Relaxed point defects in Al2SiO5 (Pnnm)

Each is one defect in a periodic cell, named by the atoms that it adds and removes. Nearby atoms may have rearranged, and its site needn't be the most stable one. Unless it was free, the lattice is the bulk crystal's, which may come from another functional.

One interstitial Cu atom (Al16CuO40Si8, charge +1), loosely relaxed in r2SCAN:
65
Lattice="7.7914 0 5.5579 -7.7914 0 5.5579 0 -7.8968 5.5579" pbc="T T T"
Al 0 -0.004 1.345
O 0.587 -1.092 2.785
O 3.099 -0.773 2.821
O 2.131 -2.898 4.118
O -1.815 -1.027 4.241
O -0.569 -6.796 5.556
Si 1.897 -5.945 5.557
Al -0.989 -5.033 5.556
O 0.843 -4.722 5.559
O -0.781 -3.154 5.55
O -3.299 -2.87 5.556
O 4.487 -2.889 5.556
Al 1.025 -2.835 5.556
Si -1.913 -1.999 5.555
O 0.595 -1.058 5.556
O 1.785 -6.863 6.898
O -1.81 -1.034 6.873
O 5.991 -1.032 6.885
O -2.1 -4.996 6.993
Al -3.889 -3.941 6.987
Al 3.885 -3.926 7.008
O -5.666 -2.878 7.002
O 2.132 -2.896 6.994
Al -4.92 -6.794 8.326
O -0.587 -6.812 8.335
Al 2.872 -6.793 8.345
Si -1.964 -5.919 8.323
Si 5.827 -5.92 8.345
O -4.497 -5.026 8.332
O 3.296 -5.026 8.338
O -3.284 -2.857 8.328
O 4.508 -2.857 8.342
Si -5.803 -1.956 8.342
Si 1.988 -1.957 8.33
Al -2.888 -1.09 8.339
O 0.587 -1.093 8.328
Al 4.903 -1.09 8.33
O 3.099 -0.774 8.299
O -3.094 -7.088 8.398
O -2.086 -4.982 9.667
O 5.688 -5.002 9.678
Al -3.907 -3.926 9.662
Al 3.903 -3.942 9.684
O 2.124 -2.883 9.668
Al 0.015 -7.884 9.758
O -6.007 -6.861 9.773
O 1.757 -6.826 9.786
O -1.802 -1.03 9.785
Al 0 -0.003 9.767
Cu -2.91 -6.799 11.111
O -0.714 -6.804 11.115
Si 1.932 -5.895 11.115
O -4.407 -5.168 11.115
Al -0.967 -4.961 11.114
O 3.321 -5.037 11.114
O 0.815 -4.724 11.119
O -0.786 -3.125 11.109
Al 1.033 -2.824 11.114
Si -1.927 -1.973 11.113
O 0.608 -1.069 11.114
O 1.759 -6.831 12.442
Al 0.014 -7.886 12.47
O -2.083 -4.979 12.561
O -3.094 -7.089 13.819
O -0.587 -6.812 13.893

One interstitial Cu atom (Al16CuO40Si8, charge +3, atomic moments summing to 1.8 μB), relaxed in r2SCAN:
65
Lattice="7.7914 0 5.5579 -7.7914 0 5.5579 0 -7.8968 5.5579" pbc="T T T"
Al -0.021 -0.024 1.36
O 0.568 -1.131 2.775
O 3.08 -0.807 2.831
O 2.115 -2.938 4.118
Al 0.035 -0.024 4.171
O -1.86 -0.999 4.255
O -0.599 -6.817 5.55
Si 1.873 -5.974 5.549
O 0.806 -4.761 5.545
O -3.319 -2.887 5.549
O 4.476 -2.915 5.55
Al -1.023 -5.031 5.555
O -0.806 -3.158 5.569
Al 1 -2.867 5.551
Si -1.943 -2.011 5.551
Si 5.83 -1.972 5.553
O 0.568 -1.076 5.552
O -1.885 -0.975 6.832
O 1.753 -6.902 6.889
O 5.976 -1.022 6.876
Al 0.047 -0.014 6.929
O -2.126 -5.017 7.005
Al -3.903 -3.965 6.973
Al 3.829 -3.941 6.982
O -5.658 -2.906 7
O 2.112 -2.943 6.984
O -0.608 -6.838 8.338
Al 2.831 -6.828 8.346
Si -1.982 -5.949 8.323
Si 5.813 -5.948 8.346
O -4.52 -5.05 8.327
O 3.268 -5.049 8.331
O -3.28 -2.889 8.332
O 4.51 -2.891 8.322
Si -5.822 -1.991 8.343
Si 1.969 -1.99 8.313
Al -2.91 -1.103 8.346
O 0.568 -1.13 8.322
Al 4.884 -1.105 8.314
O 3.082 -0.808 8.258
O -3.128 -7.1 8.451
O -2.119 -5.064 9.719
O 5.674 -5.005 9.656
Al 3.887 -3.961 9.686
Al -3.955 -3.944 9.673
O 2.132 -2.903 9.657
Al -0.019 -0.025 9.742
O -6.036 -6.908 9.77
O 1.716 -6.854 9.784
O -1.811 -1.031 9.78
Cu -2.641 -6.838 11.136
O -0.736 -6.804 11.109
Si 1.929 -5.916 11.107
O -4.432 -5.207 11.109
O 3.319 -5.072 11.106
Al -0.944 -4.891 11.106
O 0.817 -4.736 11.103
O -0.781 -3.095 11.12
Al 1.058 -2.845 11.109
O 0.607 -1.079 11.108
O 1.719 -6.849 12.434
O -2.125 -5.082 12.495
O -3.13 -7.095 13.796
O -0.607 -6.837 13.881
Al 2.836 -6.828 13.875

One interstitial Cu atom (Al16CuO40Si8, charge -1), loosely relaxed in r2SCAN:
65
Lattice="7.7914 0 5.5579 -7.7914 0 5.5579 0 -7.8968 5.5579" pbc="T T T"
Si 1.999 -1.954 2.802
Al -2.869 -1.078 2.849
O 0.632 -1.054 2.753
O 3.107 -0.777 2.918
O 2.079 -2.915 4.12
O -1.584 -1.099 4.139
Al 0.02 -0.019 4.222
Cu -4.066 -0.474 5.547
O -0.607 -6.776 5.571
Si 1.894 -5.877 5.571
Al -1.042 -4.961 5.57
O 0.77 -4.706 5.572
O -3.245 -3.058 5.573
O -0.85 -3.08 5.565
Al 0.953 -2.821 5.57
O 4.474 -2.846 5.572
Si 5.862 -1.961 5.572
Si -2.073 -1.842 5.566
O 0.712 -1.039 5.573
Al -0.018 -7.873 6.916
O 1.776 -6.818 6.906
O 5.993 -1.031 6.907
Al 0.015 -0.02 6.919
O -2.11 -5.011 7.036
Al -3.877 -3.988 7.001
Al 3.866 -3.919 7.008
O -5.676 -2.879 7.016
O 2.078 -2.92 7.023
O -1.595 -1.102 6.998
O 3.103 -0.774 8.214
Al -4.903 -6.803 8.344
Si 5.82 -5.933 8.329
O 3.293 -5.033 8.344
O -3.313 -2.857 8.336
Si 1.998 -1.954 8.338
Al -2.866 -1.082 8.299
O -3.088 -7.099 8.377
O -0.576 -6.793 8.353
Al 2.888 -6.805 8.351
Si -1.969 -5.932 8.369
O -4.5 -5.032 8.357
O 4.477 -2.855 8.366
O 0.628 -1.057 8.387
O -2.104 -4.981 9.688
O 5.676 -5.018 9.666
Al 3.911 -3.987 9.701
Al -3.923 -3.922 9.694
O 2.117 -2.875 9.685
O -6.016 -6.817 9.791
O 1.761 -6.815 9.777
O -1.802 -1.029 9.796
O -0.583 -6.805 11.129
Si 1.878 -5.913 11.128
O 3.288 -5.086 11.13
O -4.51 -4.993 11.13
Al -1.013 -5.032 11.128
O 0.791 -4.709 11.123
O -0.805 -3.133 11.129
Al 1.015 -2.825 11.128
O 0.592 -1.057 11.129
O 1.757 -6.812 12.479
O -2.102 -4.978 12.57
O -3.089 -7.101 13.867
O -0.579 -6.796 13.906
Al -0.015 -7.872 15.342

One interstitial Cu atom (Al16CuO40Si8, charge +2, atomic moments summing to 1 μB), loosely relaxed in r2SCAN:
65
Lattice="7.7914 0 5.5579 -7.7914 0 5.5579 0 -7.8968 5.5579" pbc="T T T"
Al -0.016 -0.01 1.332
O 0.588 -1.104 2.763
O 3.093 -0.767 2.841
O 2.112 -2.901 4.116
O -1.792 -1.075 4.202
Al 0.002 -0.037 4.167
O -0.597 -6.808 5.546
Si 1.882 -5.928 5.539
O 0.799 -4.727 5.532
O -3.333 -2.898 5.521
O 4.478 -2.885 5.548
Si -1.958 -2.037 5.505
Al -1.004 -5.045 5.593
O -0.81 -3.149 5.648
Al 0.999 -2.851 5.551
O 0.584 -1.064 5.557
O -2.008 -0.981 6.784
O 1.773 -6.861 6.877
O 5.985 -1.031 6.874
O -2.133 -5.028 7.003
Al -3.892 -3.973 6.981
Al 3.768 -3.899 6.975
O -5.653 -2.884 6.996
O 2.092 -2.908 6.995
Al -4.898 -6.805 8.348
O -0.597 -6.828 8.334
Al 2.817 -6.792 8.335
Si -1.985 -5.948 8.337
O -4.506 -5.044 8.327
O 3.282 -5.043 8.326
O -3.289 -2.889 8.325
O 4.493 -2.885 8.306
Si -5.805 -1.968 8.339
Si 1.971 -1.97 8.333
O 0.576 -1.092 8.318
Al 4.891 -1.106 8.305
O 3.082 -0.793 8.287
O -3.099 -7.123 8.42
Si 5.867 -5.905 8.389
Al -2.928 -1.151 8.377
O -2.102 -5.013 9.677
O 5.705 -4.977 9.677
Al -3.925 -3.956 9.672
Al 3.856 -3.941 9.66
O 2.106 -2.901 9.662
O -6.015 -6.867 9.767
O 1.729 -6.84 9.784
O -1.813 -1.037 9.771
Al 0.012 -0.005 9.775
O -0.691 -6.82 11.11
Si 1.942 -5.894 11.094
O -4.474 -5.093 11.119
O 3.329 -5.058 11.089
Al -0.956 -4.928 11.05
O 0.816 -4.733 11.114
O -0.791 -3.126 11.127
Al 1.034 -2.822 11.124
Si -1.94 -1.975 11.112
O 0.608 -1.076 11.106
Cu -2.488 -7.063 11.78
O 1.793 -6.83 12.432
Al 0.212 -7.839 12.476
O -2.094 -5.124 12.488
O -3.09 -7.079 13.746
O -0.572 -6.823 13.88

One interstitial Cu atom (Al32CuO80Si16, atomic moments summing to 0.5 μB), relaxed in r2SCAN:
129
Lattice="0 0 11.1157 -7.7914 -7.8968 5.5579 7.7914 -7.8968 5.5579" pbc="T T T"
O 0.589 -1.086 2.779
O -2.104 -5 4.111
Al -3.887 -3.945 4.124
O 2.101 -2.911 4.113
O -0.592 -6.819 5.558
Si 1.917 -5.913 5.558
Al -1.011 -5.052 5.558
O -4.483 -5.015 5.558
O 3.309 -5.035 5.558
O 0.8 -4.741 5.559
O -0.799 -3.164 5.557
Al 1.007 -2.861 5.558
Si -1.909 -1.985 5.557
O 0.606 -1.084 5.558
O -1.721 -8.969 6.918
O 6.014 -8.949 6.889
Al 0.014 -7.902 6.905
Al 7.781 -7.896 6.908
O -6.023 -6.834 6.904
O 1.794 -6.846 6.893
O -2.103 -5 7.006
Al -3.887 -3.945 6.992
O 2.101 -2.912 7.003
O -3.298 -10.758 8.334
O 4.507 -10.76 8.334
Si 1.989 -9.862 8.338
Al -2.875 -8.986 8.325
O 0.605 -8.979 8.344
Al 4.915 -8.991 8.339
O 3.107 -8.688 8.337
O 4.701 -7.109 8.333
Al -4.897 -6.799 8.344
O -0.58 -6.81 8.339
Al 2.888 -6.808 8.337
Si -1.971 -5.935 8.338
Si 5.813 -5.934 8.335
O -4.491 -5.032 8.335
O 3.3 -5.037 8.336
O 0.589 -1.086 8.336
Si -5.811 -9.861 8.351
O -4.699 -8.682 8.39
O -3.087 -7.109 8.351
O -2.104 -12.894 9.67
Al -3.894 -11.845 9.683
O 2.117 -10.796 9.671
O -2.102 -4.998 9.671
Al -3.893 -3.949 9.681
O 2.115 -2.883 9.671
O -1.782 -8.952 9.781
O 6.012 -8.946 9.783
Al 0.004 -7.901 9.77
O -6.008 -6.834 9.782
O 1.794 -6.847 9.783
O -0.608 -14.715 11.115
Si 1.932 -13.805 11.116
Al -1.007 -12.939 11.116
O 0.804 -12.639 11.116
O -0.795 -11.059 11.115
O -3.304 -10.761 11.116
Al 1.018 -10.754 11.116
O 4.49 -10.754 11.116
Si -1.912 -9.882 11.115
O 0.606 -8.984 11.117
O -0.593 -6.813 11.116
Si 1.919 -5.916 11.116
O -4.481 -5.033 11.116
Al -1.008 -5.046 11.116
O 3.309 -5.037 11.116
O 0.805 -4.736 11.116
O -0.793 -3.155 11.115
Al 1.013 -2.863 11.116
Si -1.917 -1.988 11.115
O 0.633 -1.076 11.116
O 6.011 -8.945 12.447
O 1.793 -6.846 12.45
Al -3.894 -11.845 12.548
O -1.784 -8.951 12.45
Al 0.003 -7.901 12.462
O -6.009 -6.834 12.45
O -2.103 -12.895 12.562
O 2.116 -10.796 12.561
O -2.102 -4.999 12.561
Al -3.893 -3.949 12.55
O 2.116 -2.882 12.56
O -4.7 -8.683 13.839
O -0.588 -14.709 13.894
O -3.298 -10.758 13.898
O 4.507 -10.76 13.897
Si -5.812 -9.861 13.88
Si 1.989 -9.862 13.893
Al -2.875 -8.986 13.906
O 0.605 -8.979 13.889
Al 4.914 -8.991 13.892
O 3.106 -8.688 13.895
O -3.088 -7.109 13.881
O 4.7 -7.109 13.899
Al -4.897 -6.799 13.887
O -0.58 -6.81 13.893
Al 2.888 -6.807 13.896
Si -1.972 -5.935 13.895
Si 5.813 -5.934 13.897
O -4.491 -5.032 13.896
O 3.299 -5.036 13.895
O -2.105 -12.898 15.226
Al -3.877 -11.861 15.235
O 2.115 -10.796 15.226
Al 0.004 -15.787 15.33
O -1.721 -8.969 15.313
O 6.014 -8.95 15.341
Al 0.014 -7.902 15.327
Al 7.781 -7.897 15.324
O -6.023 -6.834 15.327
O 1.794 -6.846 15.34
O -0.597 -14.701 16.673
Si 1.915 -13.8 16.674
Al -1.007 -12.924 16.674
O 0.802 -12.625 16.674
O -0.799 -11.044 16.673
O -3.285 -10.796 16.673
O 4.488 -10.76 16.674
Al 1.013 -10.744 16.674
Si -1.918 -9.857 16.673
O 0.635 -8.975 16.674
Cu -4.471 -8.497 16.671
Al 0.004 -15.787 18.017
O -2.105 -12.898 18.121
Al -3.877 -11.861 18.112
O 2.115 -10.797 18.121
O -0.589 -14.709 19.453
